Relaxed structures from a DFT study of interstitial H near the interface of SiO2 on 4H-SiC(1-100)

They can include metastable forms and reference structures, such as a clean host or a free molecule. Learned potentials proposed many of the starting structures, and made any amorphous part.

A periodic cell (C160H9O138Si224, charge +1), relaxed in HSE06:
531
Lattice="12.3112 10.0772 0 -12.3112 10.0772 0 -0.1149 0.7693 25.09" pbc="T T T"
Si -4.683 5.165 0.203
Si 4.531 5.278 0.189
C -4.544 7.07 0.211
C 7.765 7.069 0.216
C -7.701 7.191 0.169
C 4.612 7.191 0.167
H -9.269 10.029 0.188
H 3.041 10.028 0.187
Si -4.683 15.242 0.205
Si 4.531 15.355 0.187
Si 1.484 5.293 0.329
C 1.495 7.182 0.252
Si 1.484 15.37 0.328
C 1.494 17.261 0.25
Si -1.559 5.144 0.37
C -1.565 7.036 0.379
Si -1.561 15.221 0.371
C -1.567 17.113 0.381
Si 3.032 2.784 1.135
C -3.155 4.54 1.145
Si -9.249 7.761 1.144
Si -6.141 7.769 1.068
Si 3.061 7.761 1.143
Si 6.169 7.77 1.07
Si 3.031 12.861 1.133
C -3.156 14.616 1.143
C -6.232 14.651 1.061
C 6.078 14.652 1.063
Si -0.011 2.649 1.175
Si -3.121 2.696 1.244
C -0.006 4.535 1.188
C 3.039 4.677 1.196
Si -3.093 7.755 1.212
Si -0.027 7.759 1.196
Si 9.218 7.756 1.215
C -9.263 9.629 1.211
C -0.072 9.637 1.209
C 3.049 9.629 1.21
C -6.139 9.653 1.175
C -3.114 9.651 1.197
C 6.173 9.653 1.176
C 9.198 9.652 1.198
Si -0.012 12.724 1.172
Si -6.211 12.765 1.152
Si -3.122 12.771 1.242
Si 6.101 12.767 1.151
C -0.007 14.611 1.184
C 3.038 14.754 1.194
Si -0.027 17.837 1.196
C -0.071 19.715 1.21
C 1.534 2.087 2.042
Si -7.713 10.279 2.034
Si 4.597 10.28 2.034
C -7.756 12.177 2.014
C 1.534 12.163 2.04
C 4.554 12.178 2.012
C -1.563 2.08 2.084
Si -10.806 10.271 2.055
Si -4.642 10.265 2.103
Si -1.583 10.262 2.109
Si 1.504 10.27 2.053
Si 7.67 10.267 2.104
Si 10.729 10.263 2.111
C -4.674 12.161 2.079
C -1.564 12.156 2.083
C 7.637 12.162 2.079
Si -6.197 5.216 2.884
Si -3.127 5.212 2.928
Si 6.114 5.216 2.884
C -6.158 7.115 2.863
C 3.058 7.138 2.928
C 6.152 7.115 2.864
Si -3.128 15.288 2.927
C 3.057 17.215 2.928
Si -0.024 5.201 2.959
Si 3.049 5.251 2.959
C -3.1 7.107 2.96
C -0.022 7.101 2.953
Si -0.025 15.277 2.957
Si 3.049 15.328 2.957
C -3.1 17.184 2.96
C -0.022 17.178 2.951
Si -1.566 2.704 3.843
Si 1.517 2.707 3.824
C -4.664 4.594 3.809
C -1.58 4.591 3.824
C 1.515 4.596 3.85
C 4.589 4.6 3.812
Si -4.644 7.735 3.82
Si -1.56 7.731 3.845
Si 1.516 7.747 3.832
Si 7.667 7.735 3.82
Si -7.704 7.752 3.79
Si 4.607 7.752 3.791
C -10.807 9.634 3.83
C -7.712 9.64 3.812
C 1.504 9.634 3.829
C 4.599 9.64 3.812
Si -7.737 12.786 3.805
Si -4.657 12.782 3.837
Si -1.566 12.78 3.842
Si 1.517 12.783 3.822
Si 4.574 12.787 3.803
Si 7.655 12.783 3.837
C -4.664 14.67 3.809
C -1.58 14.667 3.822
C 1.515 14.673 3.847
C 4.589 14.677 3.811
Si -1.559 17.809 3.844
Si 1.517 17.824 3.831
C -4.639 9.623 3.856
C -1.571 9.62 3.863
C 7.672 9.623 3.856
C 10.74 9.62 3.864
Si -0.027 0.185 4.728
C -0.026 2.082 4.715
Si -9.26 10.261 4.704
Si -6.184 10.264 4.713
Si -3.104 10.258 4.739
Si -0.028 10.261 4.727
Si 3.051 10.261 4.703
Si 6.127 10.264 4.713
Si 9.207 10.259 4.74
C -9.264 12.157 4.704
C -6.196 12.157 4.695
C -3.108 12.156 4.721
C -0.026 12.158 4.713
C 3.047 12.157 4.702
C 6.115 12.157 4.694
C 9.203 12.156 4.722
Si -4.65 5.226 5.59
Si -1.572 5.225 5.601
Si 1.508 5.227 5.622
Si 4.59 5.227 5.587
C -7.711 7.123 5.576
C -4.642 7.117 5.595
C -1.563 7.115 5.615
C 1.513 7.121 5.613
C 4.6 7.124 5.576
C 7.669 7.117 5.594
Si -4.651 15.303 5.59
Si -1.573 15.302 5.599
Si 1.507 15.304 5.619
Si 4.59 15.304 5.586
C -1.563 17.192 5.614
C 1.513 17.198 5.612
Si -0.034 2.708 6.486
C -3.105 4.595 6.484
C -0.042 4.597 6.501
C 3.054 4.596 6.498
Si -6.176 7.745 6.474
Si -3.102 7.743 6.492
Si -0.03 7.742 6.505
Si 3.06 7.742 6.483
Si 6.134 7.745 6.474
C -9.263 9.631 6.481
C -6.179 9.632 6.483
C -3.097 9.632 6.506
C -0.029 9.63 6.5
C 3.048 9.631 6.481
C 6.133 9.632 6.483
C 9.215 9.632 6.507
Si -9.267 12.783 6.473
Si -6.186 12.781 6.46
Si -3.101 12.783 6.492
Si -0.034 12.784 6.484
Si 3.043 12.783 6.471
Si 6.125 12.782 6.459
Si 9.21 12.783 6.493
C -6.19 14.669 6.466
C -3.106 14.672 6.483
C -0.042 14.673 6.498
C 3.054 14.673 6.495
C 6.121 14.669 6.466
Si -3.102 17.821 6.491
Si -0.029 17.82 6.503
Si 3.06 17.819 6.483
C -0.029 19.708 6.5
C -7.722 12.155 7.326
C 4.589 12.155 7.325
C -1.56 2.089 7.397
C 1.498 2.08 7.358
Si -10.803 10.263 7.374
Si -7.721 10.26 7.353
Si -4.639 10.264 7.37
Si -1.559 10.266 7.395
Si 1.507 10.263 7.374
Si 4.59 10.261 7.353
Si 7.672 10.265 7.369
Si 10.753 10.268 7.395
C -4.647 12.157 7.351
C -1.561 12.165 7.394
C 1.497 12.157 7.355
C 7.665 12.157 7.352
C -6.167 7.117 8.243
C 6.144 7.117 8.243
Si -6.188 15.303 8.232
Si 6.123 15.303 8.232
Si -3.101 5.229 8.262
Si -0.05 5.227 8.282
Si 3.054 5.224 8.281
C -3.1 7.122 8.268
C -0.038 7.119 8.289
C 3.062 7.118 8.269
Si -3.102 15.306 8.259
Si -0.049 15.304 8.278
Si 3.054 15.301 8.279
C -3.1 17.199 8.267
C -0.037 17.196 8.287
C 3.062 17.195 8.269
Si 1.488 2.699 9.124
C -4.655 4.596 9.093
C 1.49 4.589 9.148
Si -7.689 7.733 9.138
Si -4.636 7.749 9.147
Si 4.621 7.733 9.136
Si 7.675 7.75 9.144
C -7.714 9.617 9.119
C -4.63 9.635 9.141
C 4.596 9.616 9.119
C 7.682 9.634 9.142
Si -7.717 12.783 9.076
Si -4.647 12.786 9.116
Si 1.487 12.775 9.121
Si 4.593 12.783 9.074
Si 7.664 12.786 9.117
C -4.655 14.673 9.094
C 1.489 14.666 9.145
Si 1.514 17.821 9.149
Si -1.558 2.715 9.184
C -1.584 4.606 9.212
C 4.61 4.595 9.166
Si -1.581 7.749 9.182
Si 1.513 7.744 9.15
C -10.809 9.63 9.153
C -1.554 9.638 9.173
C 1.501 9.63 9.153
C 10.759 9.639 9.174
Si -1.559 12.791 9.18
C -1.584 14.683 9.207
C 4.608 14.672 9.164
Si -1.579 17.827 9.177
C -9.258 12.125 9.907
C 3.053 12.124 9.904
Si -9.249 10.228 10.002
Si 3.06 10.228 10.002
Si -6.181 10.266 9.986
Si -3.095 10.275 10.04
Si 6.129 10.265 9.985
Si 9.218 10.277 10.037
C -6.2 12.15 9.953
C 6.109 12.147 9.951
C -3.115 12.158 10.014
C 9.196 12.158 10.016
C -0.012 2.099 10.107
Si -0.024 10.271 10.079
C -0.015 12.175 10.101
Si -0.02 20.35 10.079
Si -4.663 5.236 10.836
Si -4.661 15.312 10.837
Si 1.482 5.237 10.913
C -7.646 7.114 10.924
C -4.631 7.135 10.93
C 1.518 7.127 10.928
C 4.665 7.114 10.922
C 7.681 7.135 10.93
Si 1.482 15.313 10.908
C 1.517 17.204 10.927
Si 4.649 5.221 10.973
Si -1.595 5.259 11.017
C -1.601 7.152 10.991
Si -1.595 15.334 11.008
Si 4.648 15.298 10.972
C -1.599 17.229 10.985
Si -9.273 12.778 11.602
Si 3.035 12.778 11.598
C 3.036 4.588 11.735
Si -6.241 12.756 11.702
Si 6.067 12.755 11.699
C 3.033 14.666 11.733
C -3.193 4.567 11.779
Si 3.109 7.698 11.766
Si -6.136 7.807 11.821
Si -0.031 7.764 11.803
Si 6.172 7.806 11.812
C -9.234 9.57 11.786
C 3.074 9.57 11.787
C -6.172 9.681 11.752
C -3.091 9.699 11.83
C 6.138 9.679 11.755
C 9.223 9.697 11.831
Si -3.102 12.764 11.782
Si 9.209 12.767 11.784
C -3.19 14.644 11.775
C 6.207 14.626 11.843
Si -0.03 17.84 11.8
Si 3.111 17.774 11.765
Si -0.009 2.756 11.921
C -0.045 4.651 11.926
Si -3.139 7.822 11.866
C -0.021 9.628 11.878
Si -0.013 12.829 11.911
C -6.101 14.631 11.855
C -0.047 14.726 11.916
Si -3.133 17.898 11.853
C -0.015 19.705 11.879
Si -7.717 10.282 12.639
Si 4.589 10.284 12.639
C 1.614 12.133 12.64
C -7.792 12.173 12.579
C -4.707 12.202 12.628
C 4.514 12.172 12.58
C 7.604 12.201 12.626
C -1.575 2.09 12.706
C 1.621 2.055 12.652
Si -10.735 10.227 12.679
Si 1.567 10.228 12.676
Si -4.663 10.335 12.66
Si 7.649 10.338 12.653
C -1.576 12.167 12.702
Si -1.552 10.296 12.781
Si 10.766 10.298 12.771
O -3.62 4.942 13.133
O -3.608 15.019 13.132
O 3.286 6.927 13.219
O 3.274 17.002 13.219
O -0.068 7.106 13.305
O -0.086 17.179 13.302
Si 2.992 5.338 13.434
O -5.932 7.508 13.449
O 6.381 7.496 13.448
Si 2.982 15.413 13.434
O -3.345 7.57 13.497
Si -5.146 14.523 13.509
Si 7.149 14.523 13.502
O -3.336 17.641 13.492
Si 0.087 5.513 13.61
Si 0.08 15.585 13.594
H -1.645 2.478 13.731
H -1.644 12.556 13.726
O 2.136 2.526 13.934
O 2.117 12.606 13.922
O -4.992 12.915 13.87
O 7.313 12.912 13.864
H -7.68 9.835 14.046
H 4.631 9.832 14.045
Si -8.536 12.864 14.11
Si 3.756 12.861 14.109
O 1.57 5.248 14.181
O -10.576 9.723 14.214
O -4.705 9.73 14.175
O 1.718 9.737 14.213
O 7.612 9.724 14.175
O 1.556 15.329 14.181
O 4.015 4.414 14.31
Si -4.661 8.104 14.319
Si 7.655 8.1 14.285
O 3.988 14.484 14.315
O -1.502 9.844 14.36
O 10.826 9.832 14.353
O -5.703 5.115 14.832
O -0.908 5.11 14.817
O -0.924 15.168 14.798
O -5.605 15.196 14.881
O -8.08 12.19 15.48
O 4.185 12.172 15.481
O 2.765 7.758 15.731
Si 1.741 9.021 15.653
O 2.826 17.83 15.739
Si 1.801 19.09 15.656
O -4.67 7.826 15.913
O 7.677 7.842 15.907
Si -1.146 9.42 15.884
Si -1.069 19.527 15.864
O 0.22 8.543 15.953
O 0.268 18.619 15.963
Si -0.962 14.74 16.346
Si -0.938 4.706 16.379
O 5.045 6.433 16.399
Si 6.12 15.232 16.365
Si -6.229 15.276 16.359
O -1.259 3.121 16.464
O -7.208 6.413 16.482
O -1.308 13.17 16.458
O -2.371 8.678 16.598
O -2.314 18.798 16.614
O -9.986 10.112 16.737
O 2.272 10.107 16.745
Si -8.298 7.532 16.836
Si 3.961 7.546 16.807
O -0.825 10.696 16.806
O 11.552 10.726 16.773
Si -8.073 12.927 16.917
Si 4.193 12.926 16.911
O -6.781 13.889 16.969
O 5.481 13.87 16.961
O 2.997 3.861 17.117
O 0.494 4.942 17.136
O -2.138 5.462 17.133
Si 8.51 8.487 17.127
O -7.655 9.027 17.096
O 4.615 9.036 17.069
O 2.946 13.937 17.106
O -2.214 15.507 17.062
O -4.839 5.226 17.196
Si -3.821 8.347 17.226
O 0.43 15.004 17.152
O -4.951 15.549 17.309
Si -0.582 2.057 17.469
Si -0.624 12.107 17.475
O 0.96 2.445 17.738
Si -8.682 10.157 17.713
Si 3.583 10.159 17.705
O 0.923 12.502 17.704
Si 1.569 3.944 17.849
Si 1.525 13.999 17.846
O -8.079 11.651 17.918
O 4.178 11.652 17.919
Si -3.502 5.525 17.997
O -4.544 9.627 17.968
O 7.775 9.662 17.956
Si -3.528 15.486 17.965
O 3.259 7.112 18.202
O 3.259 17.2 18.214
O -3.663 7.129 18.32
O -3.534 17.246 18.346
O -1.272 2.112 18.922
O -1.281 12.237 18.936
H -2.877 17.576 18.981
O -3.442 4.36 19.145
O -3.474 14.374 19.112
O -9.098 9.614 19.182
O 3.195 9.6 19.176
O 1.84 4.356 19.384
O 1.788 14.403 19.383
Si 3.322 8.022 19.543
Si -4.313 10.173 19.509
Si 8.008 10.205 19.526
Si -8.984 8.034 19.553
O 9.56 9.667 19.624
O -2.74 9.784 19.641
O -4.452 11.84 19.803
O 7.923 11.845 19.805
O 4.799 7.768 20.144
O -7.525 7.765 20.175
Si -3.787 13.283 20.34
Si 8.568 13.344 20.326
O 2.069 7.624 20.447
O -0.626 8.163 20.367
O 6.992 9.298 20.446
O 2.044 17.731 20.433
O -0.67 18.214 20.376
Si -1.018 2.181 20.519
O -5.32 9.292 20.472
Si -1.038 12.242 20.538
Si -1.651 9.374 20.76
Si -1.65 19.46 20.791
Si 1.225 4.351 20.877
Si 1.201 14.418 20.887
O 0.22 3.086 20.988
O -0.79 10.725 21.043
O 11.507 10.732 21.038
O 0.177 13.175 21.029
O -2.386 2.82 21.085
O 0.402 5.743 21.063
Si 0.61 7.352 21.077
Si -6.224 8.053 21.084
Si 6.077 8.061 21.074
O -2.422 12.872 21.094
O 0.394 15.825 21.062
Si 0.606 17.43 21.082
O 6.923 6.679 21.23
O -5.402 6.662 21.255
O -4.534 14.276 21.416
O 7.787 14.258 21.444
O 2.44 4.15 21.959
O -2.638 8.979 21.965
O 9.657 9.007 21.985
O 2.427 14.228 21.956
Si -4.52 5.649 22.179
Si -4.523 15.734 22.17
O -3.088 16.532 22.322
O -3.086 6.434 22.354
O -6.828 8.344 22.544
O 5.476 8.346 22.53
O 0.638 7.901 22.58
O 0.622 18 22.575
Si -2.942 7.891 23.087
O -9.375 8.974 23.135
O 2.938 8.98 23.138
Si -2.95 17.975 23.094
Si 2.745 4.511 23.509
Si 2.741 14.59 23.507
Si -7.837 8.933 23.635
Si 4.472 8.934 23.635
O -4.995 5.465 23.728
Si 1.408 8.795 23.663
O -11.549 10.307 23.701
O 0.761 10.302 23.701
O -4.985 15.553 23.718
Si 1.41 18.878 23.665
O 4.095 5.421 23.768
O -7.339 10.493 23.756
O 4.982 10.49 23.752
O 4.091 15.498 23.766
O 1.461 5.423 23.921
O -4.312 8.235 23.928
O 7.988 8.228 23.927
O -1.818 10.948 23.913
O 10.496 10.948 23.915
O -4.661 10.978 23.88
O 7.654 10.975 23.882
O 1.459 15.506 23.916
H -1.625 5.499 24.048
H -1.634 15.584 24.046
O -1.666 8.11 24.063
O -1.673 18.187 24.064
Si -0.327 1.04 24.589
O 2.861 3.265 24.579
Si -0.329 11.113 24.585
Si -6.136 11.193 24.575
Si 6.179 11.194 24.576
Si -3.24 11.284 24.625
Si 9.074 11.286 24.627
O 2.856 13.344 24.577
O -0.091 2.655 24.785
O -0.092 12.73 24.783
O -6.349 12.801 24.763
O 5.965 12.8 24.764
O -3.229 12.904 24.831
O 9.084 12.905 24.833
